Relaxed structures from a DFT study of O on S's site in free-standing monolayer SnS (puckered)

They can include metastable forms and reference structures, such as a clean host or a free molecule. Learned potentials proposed many of the starting structures, and made any amorphous part.

A slab (OS49Sn50, charge -1, net moment 1 μB), relaxed in r2SCAN+rVV10:
100
Lattice="19.7938 0 0 0 21.7673 0 0 0 19" pbc="T T F"
Sn 3.917 8.684 7.848
Sn 7.908 8.707 7.834
Sn 3.961 13.017 7.791
Sn 7.942 12.967 7.769
Sn 4.001 17.338 7.804
Sn 7.958 17.385 7.85
Sn 3.993 21.683 7.844
Sn 0.13 -0.002 7.857
Sn 7.971 0.012 7.903
Sn 3.955 4.398 7.898
Sn 7.92 4.367 7.885
Sn 11.913 8.679 7.89
Sn 19.763 8.709 7.939
Sn 11.9 13.034 7.858
Sn 19.774 13.095 7.91
Sn 11.905 17.416 7.931
Sn 11.882 4.386 7.958
Sn 15.845 8.716 7.963
Sn 15.847 13.116 7.958
Sn 0.002 17.384 8.036
Sn 15.883 4.277 8.11
Sn 19.715 4.326 8.05
Sn 11.967 21.76 8.056
S 5.963 11.243 8.187
S 9.924 11.236 8.216
S 2.032 15.614 8.222
S 6.004 15.625 8.23
Sn 15.853 17.467 8.164
S 2.037 19.904 8.225
Sn 15.937 0.047 8.256
S 5.931 2.641 8.285
S 1.961 2.66 8.263
S 1.931 6.95 8.338
S 5.902 6.969 8.289
S 9.914 6.976 8.301
S 1.952 11.329 8.272
S 13.887 11.331 8.333
S 9.925 15.666 8.271
S 13.863 15.677 8.33
S 5.989 20.02 8.272
S 9.896 2.647 8.365
S 13.905 6.932 8.377
S 17.798 6.985 8.434
S 17.808 11.349 8.364
S 17.802 15.651 8.428
S 9.938 20.054 8.368
S 13.837 2.651 8.505
S 13.925 20.042 8.575
S 17.848 2.498 8.702
S 17.997 20.282 8.927
O 0.513 0.417 9.881
S 7.914 9.147 10.345
S 4.025 13.418 10.29
S 7.945 13.404 10.288
S 4.045 17.772 10.345
S 3.976 0.409 10.353
S 7.884 0.452 10.424
S 3.938 4.79 10.431
S 7.885 4.844 10.403
S 11.894 9.149 10.404
S 3.948 9.179 10.354
S 11.854 13.448 10.358
S 0.038 13.521 10.432
S 7.925 17.832 10.377
S 11.834 4.871 10.473
S 0.012 9.191 10.454
S 15.831 9.192 10.482
S 15.83 13.528 10.489
S 0.199 17.575 10.539
S 11.826 17.791 10.47
S 11.798 0.478 10.567
S 0 4.837 10.556
S 15.84 4.828 10.609
Sn 1.807 1.887 10.69
Sn 5.927 10.923 10.741
Sn 5.956 15.124 10.749
S 15.733 17.63 10.675
S 15.633 0.553 10.768
Sn 5.885 2.188 10.807
Sn 5.896 6.557 10.824
Sn 9.841 6.607 10.839
Sn 9.896 10.903 10.764
Sn 2.002 10.951 10.811
Sn 9.919 15.147 10.791
Sn 1.957 15.336 10.799
Sn 2.004 19.413 10.757
Sn 5.964 19.553 10.8
Sn 9.82 2.204 10.894
Sn 1.987 6.55 10.877
Sn 13.825 6.59 10.912
Sn 13.838 10.936 10.863
Sn 17.823 10.922 10.886
Sn 17.836 15.26 10.949
Sn 13.923 15.354 10.893
Sn 9.884 19.548 10.881
Sn 13.677 2.273 11.048
Sn 17.833 6.581 10.965
Sn 13.887 19.408 11.061
Sn 18.93 21.169 11.129
Sn 17.581 2.199 11.231

A slab (OS49Sn50, charge -1, net moment 1 μB), relaxed in HSE06:
100
Lattice="19.8228 0 0 0 22.1929 0 0 0 19" pbc="T T F"
Sn 0.016 17.702 7.928
Sn 15.799 17.697 7.949
Sn 11.824 17.649 7.972
Sn 3.952 17.728 8.017
Sn 7.886 17.706 8.023
Sn 15.752 22.038 7.958
Sn 19.64 21.989 8.015
Sn 11.845 22.143 8.025
Sn 3.909 0.049 8.057
Sn 7.89 0.017 8.052
Sn 19.814 4.39 8.108
Sn 3.978 4.49 8.109
Sn 7.949 4.452 8.134
Sn 11.943 8.834 8.149
Sn 3.976 8.885 8.111
Sn 7.971 8.872 8.134
Sn 19.809 8.87 8.131
Sn 7.93 13.247 8.068
Sn 3.969 13.266 8.062
Sn 11.884 13.307 8.079
Sn 15.845 13.321 8.058
Sn 19.812 13.297 8.052
S 17.675 20.158 8.114
Sn 11.963 4.409 8.16
Sn 15.873 8.84 8.155
Sn 15.984 4.304 8.253
S 13.76 15.885 8.347
S 17.849 15.998 8.333
S 13.765 20.33 8.308
S 9.818 15.933 8.401
S 2.016 15.952 8.366
S 5.913 15.98 8.419
S 1.976 20.447 8.361
S 9.851 20.445 8.386
S 5.902 20.491 8.404
S 13.935 2.649 8.504
S 1.996 2.735 8.477
S 5.94 2.736 8.48
S 9.929 2.707 8.481
S 5.962 7.146 8.498
S 9.955 7.116 8.527
S 13.916 7.085 8.548
S 1.984 7.163 8.503
S 5.943 11.512 8.475
S 9.892 11.515 8.472
S 1.975 11.551 8.458
S 13.878 11.585 8.478
S 17.828 11.577 8.468
S 17.993 2.577 8.623
S 17.846 7.128 8.56
O 19.231 21.963 10.052
S 15.768 18.096 10.442
S 0.034 18.229 10.416
S 15.837 0.201 10.468
S 11.883 0.399 10.548
S 3.944 18.243 10.535
S 7.877 18.23 10.527
S 11.819 18.153 10.473
S 3.89 0.499 10.58
S 7.903 0.467 10.574
S 0.052 4.924 10.635
S 3.968 4.944 10.635
S 3.958 9.367 10.629
S 19.816 9.39 10.641
S 3.955 13.775 10.571
S 7.894 13.759 10.578
S 11.845 13.781 10.586
S 19.813 13.828 10.55
S 15.861 13.872 10.555
S 7.947 4.918 10.654
S 11.932 4.863 10.679
S 15.907 4.857 10.746
S 7.94 9.335 10.65
S 11.922 9.373 10.654
S 15.862 9.385 10.659
Sn 17.97 20.2 10.689
Sn 13.913 19.88 10.849
Sn 18.576 1.562 10.935
Sn 1.97 15.549 10.894
Sn 5.934 15.504 10.939
Sn 9.892 15.512 10.933
Sn 13.869 15.624 10.886
Sn 17.829 15.635 10.873
Sn 9.904 19.918 10.899
Sn 1.964 19.954 10.861
Sn 5.922 19.992 10.912
Sn 13.999 1.981 10.979
Sn 5.889 2.185 10.985
Sn 9.933 2.152 10.978
Sn 1.943 2.363 10.987
Sn 9.956 6.614 11.039
Sn 1.992 6.684 11.019
Sn 5.968 6.672 11.013
Sn 1.981 11.12 10.984
Sn 5.958 11.082 10.999
Sn 9.925 11.102 10.995
Sn 13.884 11.131 11
Sn 17.837 11.135 10.991
Sn 13.927 6.582 11.065
Sn 17.868 6.606 11.072

A slab (OS49Sn50, charge -1, net moment 1 μB), relaxed in HSE06:
100
Lattice="19.8228 0 0 0 22.1929 0 0 0 19" pbc="T T F"
Sn 0 4.48 7.925
Sn 4.003 4.452 8.047
Sn 15.819 4.452 8.047
Sn 0 0.1 8.063
Sn 7.928 4.387 8.111
Sn 11.893 4.387 8.111
Sn 0 8.904 8.061
Sn 3.992 8.891 8.082
Sn 7.947 8.872 8.119
Sn 11.877 8.871 8.119
Sn 15.831 8.891 8.082
Sn 0 13.315 8.105
Sn 3.985 13.308 8.099
Sn 7.939 13.307 8.12
Sn 11.885 13.306 8.119
Sn 15.839 13.307 8.099
Sn 0 17.677 8.124
Sn 7.93 17.735 8.135
Sn 11.893 17.736 8.135
Sn 3.92 22.086 8.092
Sn 15.902 22.087 8.091
Sn 3.962 17.73 8.178
Sn 15.862 17.73 8.177
Sn 7.9 22.141 8.157
Sn 11.923 22.141 8.157
S 1.994 2.756 8.291
S 17.829 2.756 8.29
S 1.993 7.164 8.414
S 17.83 7.164 8.414
S 5.931 2.661 8.459
S 9.911 2.652 8.491
S 13.891 2.661 8.458
S 5.958 7.135 8.476
S 9.912 7.108 8.487
S 13.865 7.134 8.476
S 9.912 11.541 8.484
S 1.996 11.565 8.457
S 5.965 11.553 8.477
S 13.859 11.552 8.477
S 17.827 11.564 8.457
S 1.987 15.938 8.478
S 17.836 15.937 8.477
S 5.962 15.975 8.465
S 9.912 16 8.506
S 13.862 15.976 8.464
S 5.916 20.391 8.526
S 9.911 20.427 8.527
S 13.907 20.392 8.526
S 1.868 20.474 8.567
S 17.954 20.475 8.568
O 0 0.92 10.019
S 0 4.921 10.458
S 3.857 0.465 10.572
S 15.966 0.465 10.571
S 3.944 4.894 10.574
S 7.917 4.885 10.623
S 11.905 4.885 10.624
S 15.879 4.893 10.574
S 3.968 9.346 10.602
S 7.935 9.34 10.636
S 11.889 9.339 10.636
S 15.855 9.345 10.602
S 0 9.357 10.581
S 0 13.742 10.622
S 3.983 13.763 10.613
S 7.93 13.775 10.628
S 11.894 13.775 10.628
S 15.841 13.762 10.613
S 7.895 0.468 10.657
S 11.927 0.468 10.657
Sn 1.693 2.068 10.75
Sn 18.129 2.07 10.749
S 0 18.009 10.663
S 3.938 18.123 10.678
S 15.884 18.123 10.677
S 7.916 18.204 10.655
S 11.907 18.205 10.655
Sn 1.971 6.637 10.92
Sn 17.852 6.637 10.92
Sn 5.849 2.184 10.977
Sn 9.911 2.174 11.013
Sn 13.973 2.184 10.976
Sn 5.926 6.622 10.985
Sn 9.911 6.616 10.998
Sn 13.897 6.621 10.985
Sn 1.984 11.094 10.973
Sn 5.949 11.087 10.995
Sn 9.912 11.089 11.004
Sn 13.874 11.086 10.995
Sn 17.839 11.093 10.972
Sn 1.983 15.513 11.005
Sn 9.911 15.493 11.022
Sn 17.841 15.512 11.004
Sn 5.915 15.558 10.994
Sn 13.908 15.558 10.993
Sn 5.845 19.869 11.045
Sn 9.912 19.929 11.038
Sn 13.978 19.871 11.044
Sn 1.654 20.041 11.074
Sn 18.168 20.04 11.075

A slab (OS49Sn50, charge -2), relaxed in r2SCAN+rVV10:
100
Lattice="19.7938 0 0 0 21.7673 0 0 0 19" pbc="T T F"
Sn 7.954 13.028 7.846
Sn 11.817 17.337 7.771
Sn 0.009 17.395 7.774
Sn 7.886 17.37 7.814
Sn 15.797 17.396 7.775
Sn 3.91 0.042 7.947
Sn 8.019 8.729 7.943
Sn 3.975 13.024 7.853
Sn 11.918 13.071 7.864
Sn 15.843 13.068 7.878
Sn 19.79 13.052 7.872
Sn 3.942 17.44 7.85
Sn 15.721 21.627 7.88
Sn 11.825 21.741 7.926
Sn 7.877 0.051 7.951
Sn 3.953 4.4 8.014
Sn 11.977 8.633 8.017
Sn 3.983 8.725 7.95
Sn 19.791 8.663 8.021
Sn 19.626 21.65 8.039
Sn 11.985 4.33 8.12
Sn 7.916 4.362 8.064
Sn 15.903 8.627 8.066
S 17.652 19.81 8.088
Sn 0.011 4.168 8.174
S 2.012 15.649 8.219
S 9.812 15.578 8.211
S 13.773 15.599 8.199
S 5.903 15.664 8.249
S 17.822 15.676 8.204
S 13.718 19.892 8.196
S 1.978 20.015 8.243
Sn 16.091 4.098 8.345
S 1.978 11.318 8.324
S 5.952 11.279 8.301
S 9.927 11.312 8.309
S 13.89 11.329 8.344
S 9.836 20.049 8.284
S 5.925 20.057 8.284
S 9.974 6.938 8.444
S 6.013 7.049 8.382
S 17.816 11.34 8.355
S 9.921 2.645 8.451
S 5.906 2.651 8.471
S 13.943 6.886 8.504
S 1.993 7.006 8.458
S 2.06 2.631 8.594
S 13.945 2.561 8.551
S 17.855 6.927 8.57
S 18.061 2.386 8.962
O 19.386 21.36 10.089
S 11.777 17.739 10.273
S 15.757 17.729 10.28
S 0.024 17.819 10.275
S 7.877 17.814 10.324
S 15.708 0.028 10.396
S 3.966 13.509 10.362
S 7.897 13.49 10.357
S 11.866 13.531 10.369
S 0.005 13.565 10.372
S 15.843 13.604 10.374
S 3.927 17.874 10.376
S 3.929 0.306 10.486
S 11.835 0.34 10.465
S 7.876 0.425 10.483
S 4.054 4.959 10.508
S 0.014 9.23 10.521
S 3.984 9.217 10.462
S 7.982 9.21 10.454
S 11.928 9.203 10.507
S 7.942 4.829 10.576
S 11.93 4.761 10.639
S 15.862 9.21 10.558
S 0.128 4.818 10.676
Sn 17.963 19.811 10.693
S 15.912 4.748 10.802
Sn 5.99 10.942 10.838
Sn 9.954 10.966 10.845
Sn 5.948 15.236 10.777
Sn 1.983 15.293 10.755
Sn 9.916 15.268 10.759
Sn 13.879 15.389 10.752
Sn 17.815 15.366 10.752
Sn 9.888 19.489 10.793
Sn 1.913 19.622 10.752
Sn 5.903 19.6 10.803
Sn 13.94 19.555 10.76
Sn 9.881 2.098 10.944
Sn 6.005 6.653 10.92
Sn 2.006 10.959 10.863
Sn 13.886 10.966 10.879
Sn 17.834 10.969 10.892
Sn 13.96 1.863 11.005
Sn 5.784 2.106 10.975
Sn 9.949 6.518 10.972
Sn 13.933 6.479 11.04
Sn 2.054 6.61 10.994
Sn 2.072 2.3 11.142
Sn 17.904 6.485 11.1
Sn 18.982 1.376 11.229

A slab (OS49Sn50, charge -2), relaxed in r2SCAN+rVV10:
100
Lattice="19.7938 0 0 0 21.7673 0 0 0 19" pbc="T T F"
Sn 0.001 4.415 7.747
Sn 11.865 13.057 7.849
Sn 7.917 4.332 7.916
Sn 11.88 4.332 7.916
Sn 3.995 4.4 7.868
Sn 15.801 4.398 7.868
Sn 0.001 8.789 7.863
Sn 3.981 8.763 7.858
Sn 7.929 8.759 7.863
Sn 11.867 8.758 7.862
Sn 15.815 8.763 7.855
Sn 3.961 13.126 7.916
Sn 7.932 13.056 7.851
Sn 15.837 13.126 7.914
Sn 0.002 0.072 8.034
Sn 0.003 13.156 7.953
Sn 7.929 17.421 7.968
Sn 11.867 17.421 7.967
Sn 3.865 21.653 8.048
Sn 7.864 21.746 8.043
Sn 11.932 21.745 8.042
Sn 15.932 21.655 8.046
Sn 3.981 17.389 8.062
Sn 15.817 17.39 8.06
S 1.993 2.709 8.182
S 17.804 2.708 8.182
S 9.899 11.236 8.226
Sn 0.003 17.514 8.158
S 5.922 2.62 8.341
S 13.874 2.619 8.341
S 1.982 7.043 8.254
S 5.931 7.003 8.289
S 9.898 7.005 8.274
S 13.865 7.004 8.287
S 17.813 7.044 8.252
S 1.981 11.378 8.313
S 5.925 11.351 8.275
S 13.872 11.352 8.273
S 17.817 11.378 8.311
S 6.01 15.613 8.293
S 13.787 15.614 8.29
S 9.898 2.594 8.36
S 1.965 15.685 8.436
S 9.898 15.693 8.351
S 17.833 15.685 8.434
S 9.898 20.058 8.434
S 5.885 19.997 8.491
S 13.912 19.997 8.488
S 1.846 20.075 8.712
S 17.951 20.078 8.711
O 0.003 0.989 9.946
S 0 4.872 10.276
S 3.938 4.831 10.395
S 7.918 4.846 10.418
S 11.878 4.846 10.417
S 15.857 4.832 10.394
S 0.001 9.203 10.39
S 3.961 9.189 10.379
S 7.906 9.181 10.378
S 11.89 9.181 10.377
S 15.835 9.19 10.377
S 7.959 13.413 10.357
S 11.84 13.415 10.355
S 3.982 13.514 10.436
S 15.815 13.514 10.434
S 3.87 0.52 10.507
S 7.883 0.483 10.54
S 11.914 0.481 10.54
S 15.926 0.518 10.506
S 0.002 13.493 10.482
S 7.928 17.841 10.501
S 11.87 17.841 10.501
S 4.1 17.565 10.568
S 15.698 17.565 10.566
Sn 1.7 2.125 10.673
Sn 18.099 2.123 10.673
S 0.001 17.628 10.721
Sn 1.976 6.577 10.771
Sn 5.924 6.576 10.81
Sn 9.899 6.594 10.801
Sn 13.873 6.577 10.808
Sn 17.818 6.578 10.77
Sn 1.987 10.933 10.828
Sn 5.952 10.938 10.808
Sn 13.844 10.939 10.807
Sn 17.809 10.934 10.827
Sn 9.898 10.97 10.776
Sn 5.846 2.225 10.879
Sn 9.899 2.187 10.895
Sn 13.951 2.224 10.878
Sn 9.9 15.113 10.858
Sn 5.888 15.33 10.856
Sn 13.909 15.332 10.853
Sn 9.899 19.564 10.941
Sn 1.975 15.269 10.962
Sn 17.821 15.269 10.961
Sn 5.839 19.454 10.998
Sn 13.96 19.456 10.995
Sn 1.5 19.798 11.253
Sn 18.292 19.798 11.252

A slab (OS49Sn50, charge -2), relaxed in HSE06:
100
Lattice="19.8228 0 0 0 22.1929 0 0 0 19" pbc="T T F"
Sn 0 4.472 7.74
Sn 0 8.922 7.837
Sn 3.986 8.893 7.829
Sn 7.935 8.885 7.835
Sn 11.888 8.885 7.835
Sn 15.837 8.893 7.829
Sn 7.946 13.25 7.832
Sn 11.877 13.25 7.832
Sn 4.002 4.448 7.868
Sn 7.931 4.364 7.923
Sn 11.892 4.364 7.923
Sn 15.821 4.447 7.868
Sn 3.965 13.363 7.919
Sn 15.858 13.363 7.919
Sn 0 13.392 7.953
Sn 7.949 17.721 8.01
Sn 11.875 17.721 8.01
Sn 0 0.061 8.065
S 9.911 11.423 8.141
Sn 4.005 17.683 8.113
Sn 15.819 17.683 8.112
Sn 3.865 22.037 8.104
Sn 15.958 22.037 8.103
Sn 7.861 22.126 8.108
Sn 11.962 22.126 8.108
S 1.994 2.767 8.151
S 17.829 2.766 8.151
S 5.936 7.129 8.218
S 9.911 7.14 8.207
S 13.887 7.129 8.218
S 1.981 7.175 8.182
S 17.842 7.175 8.182
S 1.984 11.611 8.245
S 5.922 11.564 8.201
S 13.901 11.564 8.201
S 17.839 11.611 8.245
Sn 0 17.82 8.214
S 9.912 2.624 8.345
S 5.933 2.668 8.321
S 13.89 2.668 8.32
S 6.033 15.909 8.261
S 13.79 15.909 8.26
S 9.912 15.982 8.325
S 1.969 15.985 8.408
S 17.854 15.985 8.408
S 5.879 20.369 8.525
S 13.944 20.369 8.524
S 9.912 20.451 8.451
S 1.831 20.483 8.722
S 17.992 20.483 8.721
O 0 1.025 9.954
S 0 4.98 10.258
S 7.91 9.348 10.338
S 11.913 9.348 10.338
S 3.961 9.358 10.339
S 15.862 9.358 10.339
S 7.978 13.609 10.33
S 11.845 13.609 10.33
S 3.945 4.945 10.379
S 15.878 4.945 10.379
S 7.931 4.953 10.406
S 11.892 4.953 10.406
S 0 9.382 10.352
S 3.992 13.769 10.436
S 15.831 13.769 10.435
S 3.861 0.563 10.538
S 15.962 0.563 10.537
S 0 13.737 10.476
S 7.953 18.164 10.541
S 11.87 18.164 10.541
S 7.886 0.504 10.588
S 11.937 0.504 10.588
Sn 1.698 2.177 10.64
Sn 18.125 2.177 10.64
S 4.152 17.819 10.617
S 15.671 17.819 10.616
Sn 1.977 6.693 10.696
Sn 5.934 6.691 10.735
Sn 9.912 6.705 10.73
Sn 13.889 6.691 10.735
Sn 17.846 6.692 10.696
Sn 1.99 11.112 10.747
Sn 5.959 11.107 10.725
Sn 9.911 11.142 10.687
Sn 13.864 11.107 10.724
Sn 17.833 11.112 10.747
Sn 9.912 15.305 10.809
Sn 5.911 15.575 10.814
Sn 13.912 15.575 10.813
S 0 17.941 10.762
Sn 9.912 2.206 10.877
Sn 5.851 2.257 10.855
Sn 13.972 2.257 10.854
Sn 1.977 15.517 10.92
Sn 17.846 15.517 10.919
Sn 9.912 19.897 10.943
Sn 5.85 19.745 11.013
Sn 13.974 19.745 11.012
Sn 1.494 20.13 11.26
Sn 18.329 20.131 11.259

A slab (OS49Sn50, charge +2), relaxed in HSE06:
100
Lattice="19.8228 0 0 0 22.1929 0 0 0 19" pbc="T T F"
S 17.72 20.389 7.56
Sn 0.025 22.15 7.833
Sn 15.688 0.13 8.015
Sn 15.799 17.605 8.073
Sn 19.817 17.651 8.131
Sn 4.058 0.102 8.211
Sn 11.76 0.101 8.271
Sn 19.818 4.442 8.314
Sn 11.86 17.685 8.306
Sn 7.923 22.147 8.269
Sn 3.95 4.428 8.373
Sn 11.899 4.441 8.402
Sn 15.929 4.417 8.416
Sn 7.933 4.554 8.381
Sn 15.864 8.847 8.437
Sn 19.818 8.862 8.429
Sn 0 13.216 8.395
Sn 15.841 13.214 8.384
Sn 7.888 17.716 8.383
Sn 3.924 17.782 8.372
S 2.057 20.556 8.42
Sn 7.935 8.785 8.54
Sn 3.939 8.892 8.469
Sn 11.944 8.859 8.486
Sn 3.981 13.257 8.492
Sn 7.916 13.294 8.51
Sn 11.853 13.254 8.481
S 13.784 20.603 8.522
S 17.917 2.613 8.6
S 17.833 15.982 8.611
S 1.892 2.618 8.719
S 13.967 2.622 8.733
S 5.986 2.793 8.744
S 9.906 20.446 8.699
S 5.926 20.463 8.696
S 9.877 2.793 8.773
S 2.002 7.132 8.825
S 17.839 7.124 8.82
S 17.838 11.493 8.826
S 13.869 15.947 8.759
S 1.919 16.039 8.829
S 9.89 15.988 8.806
S 9.99 7.047 8.871
S 5.881 7.053 8.857
S 13.884 7.086 8.851
S 1.998 11.518 8.865
S 5.968 11.522 8.926
S 9.857 11.514 8.922
S 13.846 11.527 8.865
S 5.878 16.035 8.852
O 19.229 21.922 9.867
Sn 17.835 20.283 9.955
S 16.032 18.557 10.502
S 19.578 18.675 10.597
S 16.314 22.159 10.645
S 7.928 0.44 10.8
S 3.999 0.597 10.772
S 11.849 0.583 10.827
Sn 18.463 1.472 10.836
S 11.955 18.281 10.796
S 15.915 4.841 10.944
S 19.815 4.883 10.863
S 15.881 13.784 10.897
S 19.776 13.779 10.909
S 7.899 18.269 10.895
S 3.795 18.436 10.861
S 3.831 4.723 10.955
S 12.04 4.706 10.982
S 7.931 4.965 10.96
S 0.003 9.3 10.97
S 3.96 9.33 11.014
S 11.9 9.324 11.023
S 15.849 9.303 10.975
S 3.923 13.802 11.013
S 11.891 13.801 11.002
S 7.905 13.86 11.024
Sn 1.902 20.295 10.964
S 7.922 9.163 11.086
Sn 13.896 20.093 11.057
Sn 2.222 2.524 11.235
Sn 17.817 15.552 11.177
Sn 5.905 20.037 11.245
Sn 9.918 19.97 11.236
Sn 6.032 2.209 11.256
Sn 9.827 2.208 11.287
Sn 13.66 2.463 11.251
Sn 1.902 6.622 11.335
Sn 17.863 6.606 11.347
Sn 1.937 15.492 11.347
Sn 13.877 15.507 11.293
Sn 5.949 6.647 11.37
Sn 9.935 6.616 11.384
Sn 13.987 6.584 11.367
Sn 5.943 11.012 11.44
Sn 9.91 11.009 11.434
Sn 17.837 11.04 11.365
Sn 1.959 11.055 11.398
Sn 13.896 11.059 11.398
Sn 5.92 15.578 11.379
Sn 9.903 15.585 11.351

A slab (OS49Sn50, charge +2), relaxed in HSE06:
100
Lattice="19.8228 0 0 0 22.1929 0 0 0 19" pbc="T T F"
S 17.727 20.377 7.561
Sn 0.038 22.14 7.831
Sn 15.693 0.124 8.014
Sn -0.001 17.643 8.13
Sn 15.804 17.601 8.076
Sn 4.069 0.094 8.205
Sn 11.767 0.09 8.265
Sn 0.004 4.436 8.302
Sn 11.864 17.679 8.31
Sn 7.932 22.139 8.265
Sn 3.961 4.423 8.364
Sn 11.911 4.432 8.387
Sn 15.939 4.409 8.401
Sn 7.945 4.548 8.37
Sn 15.873 8.846 8.428
Sn 0.004 8.862 8.422
Sn 0.009 13.213 8.395
Sn 15.847 13.21 8.383
Sn 7.896 17.708 8.39
Sn 3.932 17.775 8.376
S 2.068 20.548 8.417
Sn 7.945 8.779 8.534
Sn 3.949 8.888 8.463
Sn 11.953 8.856 8.478
Sn 11.859 13.249 8.484
Sn 3.989 13.255 8.496
Sn 7.923 13.292 8.516
S 13.792 20.594 8.522
S 17.926 2.606 8.587
S 17.838 15.976 8.612
S 1.902 2.612 8.709
S 13.981 2.61 8.72
S 5.996 2.788 8.732
S 9.912 20.437 8.698
S 5.934 20.456 8.693
S 9.886 2.787 8.763
S 5.889 7.05 8.85
S 2.011 7.129 8.814
S 13.893 7.084 8.838
S 17.849 7.122 8.809
S 17.845 11.49 8.822
S 13.874 15.942 8.762
S 1.926 16.033 8.828
S 9.896 15.981 8.813
S 9.999 7.041 8.861
S 2.007 11.515 8.866
S 5.976 11.519 8.928
S 9.863 11.51 8.924
S 13.852 11.522 8.864
S 5.885 16.028 8.862
O 19.245 21.912 9.865
Sn 17.845 20.275 9.955
S 16.04 18.552 10.503
S 19.586 18.665 10.596
S 16.326 22.157 10.64
S 7.937 0.438 10.794
S 4.01 0.594 10.765
S 11.858 0.578 10.819
Sn 18.476 1.467 10.825
S 11.961 18.276 10.8
S 3.841 4.719 10.943
S 15.926 4.835 10.929
S 0 4.876 10.85
S 7.94 4.96 10.949
S 15.887 13.777 10.897
S 19.783 13.773 10.91
S 7.906 18.266 10.901
S 3.799 18.434 10.865
S 12.054 4.696 10.967
S 0.011 9.295 10.964
S 3.968 9.321 11.01
S 11.908 9.314 11.016
S 15.858 9.295 10.968
S 3.927 13.799 11.018
S 11.898 13.793 11.006
S 7.912 13.852 11.032
Sn 1.904 20.294 10.96
S 7.93 9.152 11.082
Sn 13.903 20.086 11.058
Sn 6.043 2.208 11.246
Sn 2.233 2.522 11.226
Sn 13.673 2.457 11.24
Sn 17.823 15.544 11.178
Sn 5.911 20.035 11.244
Sn 9.925 19.968 11.237
Sn 9.841 2.204 11.279
Sn 1.908 6.617 11.324
Sn 17.871 6.601 11.334
Sn 1.94 15.49 11.347
Sn 13.883 15.5 11.295
Sn 5.959 6.643 11.362
Sn 9.945 6.61 11.373
Sn 13.997 6.575 11.354
Sn 1.967 11.047 11.398
Sn 5.951 11.002 11.439
Sn 9.919 10.998 11.434
Sn 13.903 11.048 11.396
Sn 17.845 11.034 11.361
Sn 5.927 15.57 11.387
Sn 9.911 15.577 11.358

A slab (OS49Sn50, charge +1, net moment 1 μB), relaxed in HSE06:
100
Lattice="19.8228 0 0 0 22.1929 0 0 0 19" pbc="T T F"
Sn 0 4.432 7.965
Sn 0.001 8.863 8.041
Sn 0 17.71 8.048
Sn 3.983 4.418 8.086
Sn 7.931 4.388 8.117
Sn 11.892 4.388 8.117
Sn 15.841 4.418 8.086
Sn 7.933 8.827 8.088
Sn 11.891 8.827 8.088
Sn 3.981 8.851 8.055
Sn 15.843 8.851 8.055
Sn 0.001 13.287 8.054
Sn 3.979 13.291 8.064
Sn 7.936 13.304 8.084
Sn 11.888 13.304 8.084
Sn 15.845 13.291 8.064
Sn 3.945 17.759 8.103
Sn 7.926 17.782 8.119
Sn 11.898 17.782 8.119
Sn 15.879 17.759 8.103
Sn 3.948 22.173 8.105
Sn 7.921 22.182 8.143
Sn 11.902 22.182 8.143
Sn 15.875 22.173 8.105
Sn 0 0.16 8.187
S 1.975 2.671 8.355
S 17.849 2.671 8.355
S 1.992 7.12 8.406
S 17.832 7.12 8.406
S 1.992 11.549 8.421
S 17.832 11.549 8.42
S 5.967 11.551 8.446
S 13.857 11.551 8.446
S 1.989 15.973 8.429
S 17.835 15.973 8.429
S 5.932 2.65 8.471
S 9.912 2.641 8.499
S 13.891 2.649 8.471
S 5.947 7.086 8.452
S 9.912 7.079 8.463
S 13.876 7.086 8.452
S 9.912 11.562 8.452
S 5.922 16.041 8.466
S 9.912 16.032 8.471
S 13.901 16.041 8.465
S 5.93 20.427 8.48
S 9.912 20.44 8.501
S 13.893 20.427 8.48
S 1.903 20.518 8.508
S 17.92 20.518 8.508
O 0 0.86 10.171
S 0 4.89 10.501
S 3.885 0.451 10.612
S 15.938 0.451 10.612
S 3.937 4.86 10.613
S 7.919 4.87 10.641
S 11.905 4.87 10.641
S 15.887 4.86 10.613
S 0 9.324 10.573
S 3.968 9.321 10.588
S 7.934 9.311 10.616
S 11.89 9.311 10.616
S 15.855 9.321 10.588
S 0.001 13.755 10.59
S 3.969 13.76 10.598
S 7.926 13.796 10.615
S 11.898 13.796 10.615
S 15.854 13.761 10.597
S 0 18.153 10.581
S 3.91 18.249 10.643
S 15.913 18.249 10.643
S 7.898 0.454 10.664
S 11.925 0.454 10.664
S 7.911 18.239 10.652
S 11.913 18.24 10.651
Sn 1.707 2.042 10.852
Sn 18.116 2.042 10.852
Sn 1.969 6.623 10.929
Sn 17.855 6.623 10.929
Sn 1.984 11.067 10.945
Sn 17.84 11.067 10.945
Sn 5.873 2.195 11.009
Sn 9.912 2.178 11.035
Sn 13.951 2.195 11.009
Sn 5.922 6.606 10.981
Sn 9.912 6.613 10.992
Sn 13.902 6.606 10.981
Sn 5.948 11.064 10.967
Sn 9.912 11.058 10.974
Sn 13.876 11.064 10.967
Sn 1.978 15.501 10.953
Sn 5.939 15.516 10.982
Sn 9.912 15.545 10.988
Sn 13.885 15.517 10.982
Sn 17.846 15.501 10.953
Sn 1.944 19.926 11.013
Sn 17.88 19.926 11.014
Sn 5.928 19.994 11.016
Sn 9.912 19.97 11.034
Sn 13.895 19.994 11.016
